Relaxed structures from a DFT study of the gas-phase ligand exchange Ru(CH3)Cp(CO)2 + AlH3 → RuHCp(CO)2 + AlH2(CH3)

They can include metastable forms and fragments. Learned potentials proposed many of the starting structures.

The products' complex (1 Al, 8 C, 11 H, 2 O and 1 Ru atoms, singlet), relaxed in ωB97X-D3(BJ):
23
pbc="F F F"
Ru 0.461 0.36 0.568
C -0.137 -3.237 -1.136
H -0.575 -3.906 -1.898
H 0.946 -3.193 -1.336
H -0.277 -3.731 -0.159
C -1.304 1.578 -0.042
H -2.188 1.113 -0.478
C -1.062 1.772 1.355
H -1.752 1.54 2.164
C 0.227 2.391 1.486
H 0.704 2.675 2.424
C 0.782 2.556 0.19
H 1.749 3 -0.044
C -0.168 2.041 -0.76
H -0.046 1.998 -1.841
C 1.782 -0.381 -0.56
O 2.599 -0.772 -1.254
C 1.2 -0.493 2.077
O 1.627 -0.991 3.011
Al -1.002 -1.472 -1.205
H -2.525 -1.347 -0.707
H -0.631 -0.509 -2.434
H -0.411 -0.993 0.58

The reactants' complex (1 Al, 8 C, 11 H, 2 O and 1 Ru atoms, singlet), relaxed in ωB97X-D3(BJ):
23
pbc="F F F"
Ru 0.5 0.66 -0.325
C -0.758 -0.623 -1.466
H -1.602 -0.962 -0.831
H -1.279 -0.143 -2.308
H -0.231 -1.475 -1.938
C 0.252 0.017 1.807
H 0.401 -1.001 2.162
C -0.984 0.581 1.38
H -1.925 0.038 1.309
C -0.769 1.938 1.019
H -1.527 2.638 0.671
C 0.621 2.238 1.258
H 1.104 3.202 1.106
C 1.244 1.06 1.743
H 2.293 0.96 2.023
C 1.964 -0.368 -0.888
O 2.87 -0.984 -1.211
C 0.612 1.755 -1.838
O 0.663 2.446 -2.749
Al -0.858 -2.857 -0.313
H 0.714 -3.016 -0.149
H -1.683 -2.437 0.988
H -1.623 -3.664 -1.45
